Relaxed crystal structures

AlCrO3 (R-3), relaxed in r2SCAN+rVV10:
{"group": "R-3", "cell": {"a": 4.835, "c": 13.378}, "sites": [["Al", "6c", 0, 0, 0.3508], ["Cr", "6c", 0, 0, 0.1524], ["O", "18f", 0.3012, -0.0097, 0.2533]]}

Sr2CrOsO6 (R-3), relaxed in r2SCAN+rVV10:
{"group": "R-3", "cell": {"a": 5.51, "c": 13.405}, "sites": [["Sr", "6c", 0, 0, 0.2499], ["Cr", "3a", 0, 0, 0], ["Os", "3b", 0, 0, 0.5], ["O", "18f", 0.5319, 0.0001, 0.25]]}

Sr2CrRuO6 (R-3), relaxed in r2SCAN+rVV10:
{"group": "R-3", "cell": {"a": 5.484, "c": 13.366}, "sites": [["Sr", "6c", 0, 0, 0.2499], ["Cr", "3a", 0, 0, 0], ["Ru", "3b", 0, 0, 0.5], ["O", "18f", 0.5275, 0.0003, 0.2501]]}

Ca2CrOsO6 (R-3), relaxed in r2SCAN+rVV10:
{"group": "R-3", "cell": {"a": 5.438, "c": 12.971}, "sites": [["Ca", "6c", 0, 0, 0.2492], ["Cr", "3a", 0, 0, 0], ["Os", "3b", 0, 0, 0.5], ["O", "18f", 0.576, 0.0005, 0.25]]}

CrMoO3 (R-3), relaxed in r2SCAN+rVV10:
{"group": "R-3", "cell": {"a": 4.817, "c": 15.151}, "sites": [["Mo", "6c", 0, 0, 0.3407], ["Cr", "6c", 0, 0, 0.1591], ["O", "18f", 0.3252, 0.0086, 0.2445]]}
